Relaxed structures from a DFT study of SiF4 adsorbed on β-Si3N4(0001) with 6.0 NH2 and 6.0 NH per nm²

They can include metastable forms and reference structures, such as a clean host or a free molecule. Learned potentials proposed many of the starting structures, and made any amorphous part.

A slab (F4H45N69Si46), relaxed in r2SCAN+rVV10 with the first 60 atoms held:
164
Lattice="13.1581 0 0 -6.5791 11.3953 0 0 0 26" pbc="T T F"
H 10.907 0.976 5
H 6.859 1.361 5
H 1.971 1.461 5
H 4.328 4.775 5
H 0.28 5.159 5
H 8.55 5.26 5
H -2.251 8.573 5
H 6.859 8.957 5
H 1.971 9.058 5
H 4.546 1.866 5.36
H -0.657 2.727 5.36
H 9.268 3.005 5.359
H -2.033 5.664 5.36
H 5.922 6.525 5.36
H 2.689 6.803 5.359
H 4.546 9.463 5.36
H -0.657 10.323 5.36
H -3.89 10.602 5.359
N 8.772 0 6.197
Si 10.487 0.212 6.197
Si 7.731 1.379 6.197
Si 1.52 2.207 6.197
N -0.203 2.392 6.197
N 4.609 2.426 6.197
N 8.752 2.779 6.197
N 2.193 3.798 6.197
Si 3.908 4.011 6.197
Si 1.152 5.177 6.197
Si 8.099 6.006 6.197
N -1.97 6.225 6.197
N 6.376 6.191 6.197
N 2.173 6.577 6.197
N -4.386 7.597 6.197
Si -2.672 7.809 6.197
Si 7.731 8.975 6.197
Si 1.52 9.804 6.197
N -0.203 9.989 6.197
N 4.609 10.023 6.197
N -4.406 10.375 6.197
N 4.386 0 7.649
N 10.985 1.02 7.649
N 1.97 1.372 7.649
N 6.782 1.406 7.649
Si 5.059 1.591 7.649
Si -1.152 2.42 7.649
Si 9.251 3.586 7.649
N -2.193 3.799 7.649
N 4.406 4.818 7.649
N 0.203 5.205 7.649
N 8.549 5.171 7.649
Si -1.52 5.389 7.649
Si 5.427 6.218 7.649
Si 2.672 7.384 7.649
N 4.386 7.597 7.649
N -2.173 8.617 7.649
N 1.97 8.969 7.649
N 6.782 9.003 7.649
Si 5.059 9.188 7.649
Si -1.152 10.017 7.649
Si -3.908 11.183 7.649
N 8.772 -0.001 9.129
Si 10.493 0.197 9.101
Si 7.736 1.387 9.101
Si 1.509 2.208 9.102
N -0.217 2.391 9.093
N 4.617 2.415 9.094
N 8.759 2.79 9.09
N 2.194 3.799 9.129
Si 3.915 4 9.104
Si 1.161 5.188 9.103
Si 8.086 6.01 9.092
N -1.966 6.212 9.101
N 6.361 6.186 9.098
N 2.181 6.591 9.097
N 8.77 7.597 9.126
Si -2.667 7.803 9.104
Si 7.737 8.99 9.104
Si 1.505 9.803 9.103
N -0.22 9.988 9.095
N 4.619 10.008 9.097
N -4.399 10.391 9.095
Si 9.255 3.593 10.543
N 8.546 5.175 10.545
N 4.386 0.004 10.649
N 10.988 1.003 10.553
N 1.953 1.378 10.556
N 6.793 1.423 10.554
Si 5.073 1.591 10.557
Si -1.159 2.401 10.553
N -2.188 3.793 10.648
N 4.409 4.801 10.56
N 0.22 5.207 10.561
Si -1.5 5.383 10.556
Si 5.417 6.201 10.562
Si 2.671 7.403 10.557
N -2.186 8.612 10.555
N 1.955 8.974 10.556
N 6.8 9.015 10.558
Si 5.082 9.184 10.561
Si -1.166 10.008 10.557
Si -3.912 11.199 10.559
N 4.392 7.594 10.656
N -0.153 2.413 11.935
N 4.566 2.459 11.94
N 8.765 2.714 11.928
N 6.432 6.192 11.946
N -2.009 6.264 11.93
N 2.17 6.533 11.941
N -0.155 10.02 11.934
N 4.569 10.055 11.937
N -4.41 10.329 11.94
Si 10.477 0.225 12.018
Si 7.718 1.356 12.018
Si 1.542 2.204 12.024
Si 3.901 4.03 12.033
Si 1.156 5.163 12.02
Si 8.122 6.044 11.974
Si -2.671 7.839 12.034
Si 7.718 8.971 12.034
Si 1.54 9.806 12.023
N 8.773 0.002 12.175
N 2.191 3.795 12.181
N -4.38 7.604 12.173
H 4.165 1.824 12.629
H 9.543 2.607 12.583
H -0.542 3.022 12.649
H 2.927 6.485 12.623
H 6.086 6.845 12.649
H 4.176 9.424 12.634
H -3.669 10.3 12.64
H -0.496 10.688 12.624
H -1.75 5.798 12.79
H 8.174 4.145 13.267
H 9.592 4.876 13.323
N 10.906 1.142 13.42
N 6.728 1.308 13.428
N 2.097 1.383 13.433
N 4.31 4.937 13.436
N 8.594 5.069 13.414
N -2.228 8.715 13.441
N 6.726 8.892 13.425
N 2.107 8.987 13.43
N 0.175 5.156 13.462
H 1.789 0.438 13.605
H 11.888 1.287 13.605
H 6.057 2.051 13.556
H 1.822 8.032 13.582
H -1.259 8.966 13.56
H 6.063 9.624 13.622
H 5.265 5.178 13.652
H -0.117 6.058 13.816
H 0.594 4.638 14.223
H 10.414 0.882 14.264
H 7.23 1.127 14.287
H 2.131 1.927 14.282
H 3.8 4.698 14.274
H -2.634 8.357 14.295
H 7.092 8.46 14.259
H 2.076 9.525 14.284
F 6.923 6.173 14.867
F -3.435 6.445 15.091
Si 8.366 5.593 15.3
F 8.49 4.027 15.63
F 8.198 6.054 16.838

A slab (F4H45N69Si46), relaxed in r2SCAN+rVV10 with the first 60 atoms held:
164
Lattice="13.1581 0 0 -6.5791 11.3953 0 0 0 26" pbc="T T F"
H 10.907 0.976 5
H 6.859 1.361 5
H 1.971 1.461 5
H 4.328 4.775 5
H 0.28 5.159 5
H 8.55 5.26 5
H -2.251 8.573 5
H 6.859 8.957 5
H 1.971 9.058 5
H 4.546 1.866 5.36
H -0.657 2.727 5.36
H 9.268 3.005 5.359
H -2.033 5.664 5.36
H 5.922 6.525 5.36
H 2.689 6.803 5.359
H 4.546 9.463 5.36
H -0.657 10.323 5.36
H -3.89 10.602 5.359
N 8.772 0 6.197
Si 10.487 0.212 6.197
Si 7.731 1.379 6.197
Si 1.52 2.207 6.197
N -0.203 2.392 6.197
N 4.609 2.426 6.197
N 8.752 2.779 6.197
N 2.193 3.798 6.197
Si 3.908 4.011 6.197
Si 1.152 5.177 6.197
Si 8.099 6.006 6.197
N -1.97 6.225 6.197
N 6.376 6.191 6.197
N 2.173 6.577 6.197
N -4.386 7.597 6.197
Si -2.672 7.809 6.197
Si 7.731 8.975 6.197
Si 1.52 9.804 6.197
N -0.203 9.989 6.197
N 4.609 10.023 6.197
N -4.406 10.375 6.197
N 4.386 0 7.649
N 10.985 1.02 7.649
N 1.97 1.372 7.649
N 6.782 1.406 7.649
Si 5.059 1.591 7.649
Si -1.152 2.42 7.649
Si 9.251 3.586 7.649
N -2.193 3.799 7.649
N 4.406 4.818 7.649
N 0.203 5.205 7.649
N 8.549 5.171 7.649
Si -1.52 5.389 7.649
Si 5.427 6.218 7.649
Si 2.672 7.384 7.649
N 4.386 7.597 7.649
N -2.173 8.617 7.649
N 1.97 8.969 7.649
N 6.782 9.003 7.649
Si 5.059 9.188 7.649
Si -1.152 10.017 7.649
Si -3.908 11.183 7.649
N 8.771 0.001 9.128
Si 10.491 0.203 9.103
Si 7.737 1.39 9.105
Si 1.502 2.204 9.105
N -0.221 2.39 9.096
N 4.62 2.415 9.099
N 8.758 2.791 9.094
N 2.193 3.796 9.129
Si 3.909 3.996 9.086
Si 1.155 5.185 9.104
Si 8.09 6.006 9.102
N -1.961 6.211 9.095
N 6.363 6.192 9.09
N 2.183 6.587 9.101
N -4.385 7.597 9.129
Si -2.664 7.797 9.103
Si 7.74 8.988 9.101
Si 1.505 9.806 9.104
N -0.22 9.989 9.097
N 4.616 10.011 9.094
N -4.399 10.392 9.097
N 4.403 4.817 10.536
Si 5.421 6.222 10.543
N 10.987 1.003 10.556
N 1.952 1.381 10.56
N 6.796 1.418 10.561
Si 5.08 1.588 10.562
Si -1.165 2.408 10.56
Si 9.243 3.596 10.558
N 10.96 3.796 10.649
N 0.213 5.197 10.554
N 8.527 5.17 10.554
Si -1.506 5.381 10.556
Si 2.663 7.405 10.56
N -2.173 8.601 10.556
N 1.957 8.981 10.561
N 6.794 9.012 10.553
Si 5.076 9.192 10.556
Si -1.167 10.005 10.559
Si -3.914 11.202 10.562
N 4.385 0.005 10.657
N 4.385 7.603 10.655
N -0.161 2.414 11.94
N 4.581 2.477 11.945
N 8.742 2.726 11.941
Si 3.856 4.005 11.941
N 6.417 6.221 11.935
N -2.019 6.252 11.932
N 2.155 6.517 11.928
N -0.163 10.004 11.942
N 4.566 10.057 11.938
N -4.412 10.32 11.936
Si 10.474 0.234 12.025
Si 7.714 1.362 12.036
Si 1.528 2.19 12.04
Si 1.118 5.161 12.036
Si 8.12 6 12.02
Si -2.685 7.824 12.022
Si 7.723 8.958 12.017
Si 1.53 9.81 12.026
N 8.772 -0.001 12.179
N 2.185 3.799 12.184
N 8.767 7.592 12.176
H 9.495 2.69 12.628
H -0.504 3.074 12.638
H -2.415 5.62 12.627
H 6.132 6.956 12.586
H 4.195 9.418 12.636
H -3.667 10.293 12.632
H -0.505 10.676 12.628
H 4.186 1.859 12.656
H 2.534 6.864 12.799
H 4.334 5.895 13.274
N 10.906 1.131 13.431
N 6.728 1.265 13.441
N 2.103 1.375 13.429
H 5.467 4.752 13.447
N 4.455 4.896 13.425
N 0.133 5.082 13.436
N 8.662 5.173 13.429
N -2.259 8.723 13.43
N 6.713 8.868 13.419
N 2.062 8.981 13.454
H 1.803 0.429 13.601
H 11.879 1.336 13.604
H 8.376 4.216 13.576
H -0.543 5.818 13.578
H -1.286 8.94 13.585
H 6.077 9.635 13.584
H 6.047 1.968 13.686
H 1.546 8.178 13.786
H 2.252 9.594 14.235
H 7.186 0.908 14.267
H 10.42 0.882 14.28
H 2.18 1.918 14.279
H 0.638 4.87 14.288
H 8.635 5.706 14.287
H -2.714 8.431 14.283
H 7.199 8.614 14.268
F 4.459 3.021 14.918
F 2.799 5.87 14.863
Si 3.662 4.463 15.066
F 2.3 3.688 15.465
F 4.537 5.003 16.28
